Relaxed structures: Fm-3m AgCl(100) on P4/mmm K2PdCl4(111)

8 cells of AgCl(100) on 2 of K2PdCl4(111), with [01-1] along [01-1]; the film is strained by +3.7% and +0.5% in the plane and −1.9% along its normal. The learned potential PET-MAD placed the film on the substrate, for up to three pairs of terminations. DFT then relaxed up to 6 Å on each side of the interface, with the rest of the substrate held and the rest of the film rigid, and the same atoms of each slab alone.

The interface (64 Ag, 112 Cl, 24 K and 12 Pd atoms), relaxed in r2SCAN+rVV10:
212
Lattice="8.0715 0 0 -3.9867 15.6429 0 0 0 53.76" pbc="T T F"
Cl 6.5 1.218 7.315
Cl 4.507 9.039 7.315
Pd 7.952 0.09 8.714
Cl 1.327 1.905 8.699
Cl 4.553 6.061 8.709
Pd 5.958 7.912 8.714
Cl -0.667 9.726 8.699
Cl 2.56 13.883 8.709
K 4.029 0.141 8.778
K 6.932 3.882 8.78
K 2.035 7.962 8.778
K 4.939 11.704 8.78
Cl -0.602 6.741 10.051
Cl -2.596 14.562 10.051
Cl 4.53 2.749 10.448
Cl 2.537 10.571 10.448
K 1.922 1.602 11.852
Pd 5.972 1.633 11.879
Cl -0.672 3.462 11.873
K 4.999 5.561 11.857
Cl 2.558 7.62 11.874
K -0.071 9.424 11.852
Pd 3.979 9.455 11.879
Cl -2.666 11.284 11.873
K 3.005 13.382 11.857
Cl 0.564 15.442 11.874
Cl 7.401 0.521 13.325
Cl 5.407 8.343 13.325
Cl 2.566 4.278 13.528
Cl 0.573 12.1 13.528
Cl 2.566 1.346 14.985
K -0.049 3.174 14.985
Pd 3.987 3.174 14.985
Cl 5.407 5.002 14.985
K 2.99 7.085 14.985
Cl 0.573 9.168 14.985
K -2.042 10.996 14.985
Pd 1.993 10.996 14.985
Cl 3.414 12.824 14.985
K 0.997 14.907 14.985
Cl 5.407 2.07 16.442
Cl 3.414 9.892 16.442
Cl 0.573 5.827 16.645
Cl -1.421 13.649 16.645
K 2.99 0.813 18.102
Cl 0.573 2.895 18.102
Pd 1.993 4.723 18.102
K 6.029 4.723 18.102
Cl 3.414 6.551 18.102
K 0.997 8.634 18.102
Cl -1.421 10.717 18.102
Pd 0 12.545 18.102
K 4.036 12.545 18.102
Cl 1.421 14.373 18.102
Cl 3.414 3.619 19.56
Cl 1.421 11.441 19.56
Cl -1.421 7.376 19.762
Cl -3.414 15.198 19.762
Cl 3.465 0.268 21.171
K 1.033 2.375 21.219
Pd -0.02 6.265 21.233
Cl 1.393 8.101 21.233
K -1.039 10.14 21.231
Cl 4.684 12.265 21.206
Pd -1.942 14.076 21.172
K 2.104 14.111 21.219
Cl 6.621 4.444 21.266
K 4.015 6.287 21.254
Cl -0.461 12.929 22.538
Cl 1.405 5.157 22.677
Cl 6.761 1.188 22.977
Cl 4.44 8.994 22.959
K 4.233 0.098 24.214
Pd 0.22 0.006 24.273
Cl 1.64 1.845 24.339
Pd 5.882 7.811 24.345
K 5.026 11.697 24.273
K -0.904 3.862 24.428
Cl 4.398 6.04 24.426
K 1.837 7.844 24.353
Cl -0.738 9.641 24.451
Cl 2.793 13.883 24.473
Cl -2.124 14.347 25.227
Cl -0.684 6.571 25.559
Cl 5.097 3.647 26.867
Ag 2.688 2.094 27.235
Cl 0.832 11.996 27.213
Cl 4.576 0.155 27.306
Cl 1.377 4.349 27.255
Ag 3.309 6.107 27.307
Ag -0.855 9.785 27.301
Ag 2.855 13.932 27.272
Cl 1.427 8.274 27.428
Cl 4.846 11.916 27.389
Cl 5.025 8.206 27.512
Ag 2.994 10.225 27.509
Ag 6.7 1.891 27.561
Ag -1.166 13.731 27.556
Cl 0.578 0.409 27.688
Ag 6.254 5.734 27.796
Ag 1.052 4.274 29.942
Ag 5.002 0.412 30.03
Ag 4.96 4.324 30.014
Ag 0.951 12.104 29.985
Cl 2.853 14.051 30.046
Cl 3.044 2.321 30.075
Cl 3.142 6.194 30.088
Cl -0.856 6.304 30.081
Ag 1.065 8.227 30.077
Ag 5.05 8.289 30.145
Cl -0.993 10.194 30.051
Ag -3.064 12.134 30.093
Cl -1.091 14.061 30.14
Ag 0.902 0.423 30.222
Cl 6.935 2.574 30.159
Cl 3 10.219 30.212
Cl 0.969 0.402 32.788
Cl 5.005 0.402 32.788
Ag 2.993 2.358 32.788
Ag 7.029 2.358 32.788
Cl 0.981 4.313 32.788
Cl 5.017 4.313 32.788
Ag -1.031 6.268 32.788
Ag 3.005 6.268 32.788
Cl 0.993 8.224 32.788
Cl 5.029 8.224 32.788
Ag -1.018 10.179 32.788
Ag 3.017 10.179 32.788
Cl -3.03 12.134 32.788
Cl 1.006 12.134 32.788
Ag -1.006 14.09 32.788
Ag 3.03 14.09 32.788
Ag 0.969 0.402 35.488
Ag 5.005 0.402 35.488
Cl 2.993 2.358 35.488
Cl 7.029 2.358 35.488
Ag 0.981 4.313 35.488
Ag 5.017 4.313 35.488
Cl -1.031 6.268 35.488
Cl 3.005 6.268 35.488
Ag 0.993 8.224 35.488
Ag 5.029 8.224 35.488
Cl -1.018 10.179 35.488
Cl 3.017 10.179 35.488
Ag -3.03 12.134 35.488
Ag 1.006 12.134 35.488
Cl -1.006 14.09 35.488
Cl 3.03 14.09 35.488
Cl 0.969 0.402 38.187
Cl 5.005 0.402 38.187
Ag 2.993 2.358 38.187
Ag 7.029 2.358 38.187
Cl 0.981 4.313 38.187
Cl 5.017 4.313 38.187
Ag -1.031 6.268 38.187
Ag 3.005 6.268 38.187
Cl 0.993 8.224 38.187
Cl 5.029 8.224 38.187
Ag -1.018 10.179 38.187
Ag 3.017 10.179 38.187
Cl -3.03 12.134 38.187
Cl 1.006 12.134 38.187
Ag -1.006 14.09 38.187
Ag 3.03 14.09 38.187
Ag 0.969 0.402 40.887
Ag 5.005 0.402 40.887
Cl 2.993 2.358 40.887
Cl 7.029 2.358 40.887
Ag 0.981 4.313 40.887
Ag 5.017 4.313 40.887
Cl -1.031 6.268 40.887
Cl 3.005 6.268 40.887
Ag 0.993 8.224 40.887
Ag 5.029 8.224 40.887
Cl -1.018 10.179 40.887
Cl 3.017 10.179 40.887
Ag -3.03 12.134 40.887
Ag 1.006 12.134 40.887
Cl -1.006 14.09 40.887
Cl 3.03 14.09 40.887
Cl 0.985 0.415 43.553
Cl 5.021 0.415 43.553
Cl 0.998 4.326 43.553
Cl 5.033 4.326 43.553
Cl 1.01 8.236 43.553
Cl 5.045 8.236 43.553
Cl -3.014 12.147 43.553
Cl 1.022 12.147 43.553
Ag 3.011 2.366 43.671
Ag 7.047 2.366 43.671
Ag -1.012 6.277 43.671
Ag 3.023 6.277 43.671
Ag -1 10.188 43.671
Ag 3.036 10.188 43.671
Ag -0.988 14.099 43.671
Ag 3.048 14.099 43.671
Ag 0.989 0.424 46.214
Ag 5.025 0.424 46.214
Ag 1.001 4.335 46.214
Ag 5.037 4.335 46.214
Ag 1.014 8.245 46.214
Ag 5.049 8.245 46.214
Ag -3.01 12.156 46.214
Ag 1.026 12.156 46.214
Cl 3.009 2.382 46.405
Cl 7.044 2.382 46.405
Cl -1.015 6.293 46.405
Cl 3.021 6.293 46.405
Cl -1.003 10.204 46.405
Cl 3.033 10.204 46.405
Cl -0.991 14.114 46.405
Cl 3.045 14.114 46.405

The strained slab of Fm-3m AgCl(100) alone (64 Ag and 64 Cl atoms), relaxed in r2SCAN+rVV10:
128
Lattice="8.0715 0 0 -3.9867 15.6429 0 0 0 33.6" pbc="T T F"
Cl 3.876 0.298 7.231
Cl 7.97 0.285 7.238
Cl 0.337 4.038 7.231
Cl 4.425 4.015 7.242
Cl 1.94 8.136 7.229
Cl -2.078 8.195 7.206
Cl 4.366 12.231 7.325
Cl 0.362 12.251 7.332
Ag 1.981 2.047 7.59
Ag 6.007 1.953 7.584
Ag -1.823 13.936 7.588
Ag 2.21 13.996 7.589
Ag -0.006 9.731 7.743
Ag 3.979 9.712 7.714
Ag 2.227 5.622 7.813
Ag 6.226 5.705 7.798
Ag 0.91 0.336 9.899
Ag 4.934 0.323 9.901
Ag 0.956 4.163 10.046
Ag 1.108 8.196 9.988
Ag 5.138 8.211 9.971
Ag 0.925 12.144 9.998
Ag 4.954 12.148 9.984
Cl 2.892 2.325 10.138
Cl 6.911 2.312 10.129
Ag 5.022 4.194 10.051
Cl -0.688 6.276 10.108
Cl 3.352 6.283 10.106
Cl -1.212 10.217 10.132
Cl 2.828 10.21 10.133
Cl -1.063 14.132 10.182
Cl 2.974 14.131 10.183
Cl 0.962 0.381 12.792
Cl 4.998 0.381 12.792
Ag 2.986 2.337 12.792
Ag 7.022 2.337 12.792
Cl 0.974 4.292 12.792
Cl 5.01 4.292 12.792
Ag -1.038 6.247 12.792
Ag 2.998 6.247 12.792
Cl 0.987 8.203 12.792
Cl 5.022 8.203 12.792
Ag -1.025 10.158 12.792
Ag 3.011 10.158 12.792
Cl -3.037 12.113 12.792
Cl 0.999 12.113 12.792
Ag -1.013 14.069 12.792
Ag 3.023 14.069 12.792
Ag 0.962 0.381 15.492
Ag 4.998 0.381 15.492
Cl 2.986 2.337 15.492
Cl 7.022 2.337 15.492
Ag 0.974 4.292 15.492
Ag 5.01 4.292 15.492
Cl -1.038 6.247 15.492
Cl 2.998 6.247 15.492
Ag 0.987 8.203 15.492
Ag 5.022 8.203 15.492
Cl -1.025 10.158 15.492
Cl 3.011 10.158 15.492
Ag -3.037 12.113 15.492
Ag 0.999 12.113 15.492
Cl -1.013 14.069 15.492
Cl 3.023 14.069 15.492
Cl 0.962 0.381 18.192
Cl 4.998 0.381 18.192
Ag 2.986 2.337 18.192
Ag 7.022 2.337 18.192
Cl 0.974 4.292 18.192
Cl 5.01 4.292 18.192
Ag -1.038 6.247 18.192
Ag 2.998 6.247 18.192
Cl 0.987 8.203 18.192
Cl 5.022 8.203 18.192
Ag -1.025 10.158 18.192
Ag 3.011 10.158 18.192
Cl -3.037 12.113 18.192
Cl 0.999 12.113 18.192
Ag -1.013 14.069 18.192
Ag 3.023 14.069 18.192
Ag 0.962 0.381 20.891
Ag 4.998 0.381 20.891
Cl 2.986 2.337 20.891
Cl 7.022 2.337 20.891
Ag 0.974 4.292 20.891
Ag 5.01 4.292 20.891
Cl -1.038 6.247 20.891
Cl 2.998 6.247 20.891
Ag 0.987 8.203 20.891
Ag 5.022 8.203 20.891
Cl -1.025 10.158 20.891
Cl 3.011 10.158 20.891
Ag -3.037 12.113 20.891
Ag 0.999 12.113 20.891
Cl -1.013 14.069 20.891
Cl 3.023 14.069 20.891
Cl 0.979 0.394 23.557
Cl 5.014 0.394 23.557
Cl 0.991 4.304 23.557
Cl 5.027 4.304 23.557
Cl 1.003 8.215 23.557
Cl 5.039 8.215 23.557
Cl -3.021 12.126 23.557
Cl 1.015 12.126 23.557
Ag 3.004 2.345 23.675
Ag 7.04 2.345 23.675
Ag -1.019 6.256 23.675
Ag 3.017 6.256 23.675
Ag -1.007 10.167 23.675
Ag 3.029 10.167 23.675
Ag -0.995 14.078 23.675
Ag 3.041 14.078 23.675
Ag 0.982 0.403 26.218
Ag 5.018 0.403 26.218
Ag 0.994 4.314 26.218
Ag 5.03 4.314 26.218
Ag 1.007 8.224 26.218
Ag 5.043 8.224 26.218
Ag -3.017 12.135 26.218
Ag 1.019 12.135 26.218
Cl 3.002 2.361 26.409
Cl 7.037 2.361 26.409
Cl -1.022 6.272 26.409
Cl 3.014 6.272 26.409
Cl -1.01 10.182 26.409
Cl 3.026 10.182 26.409
Cl -0.997 14.093 26.409
Cl 3.039 14.093 26.409
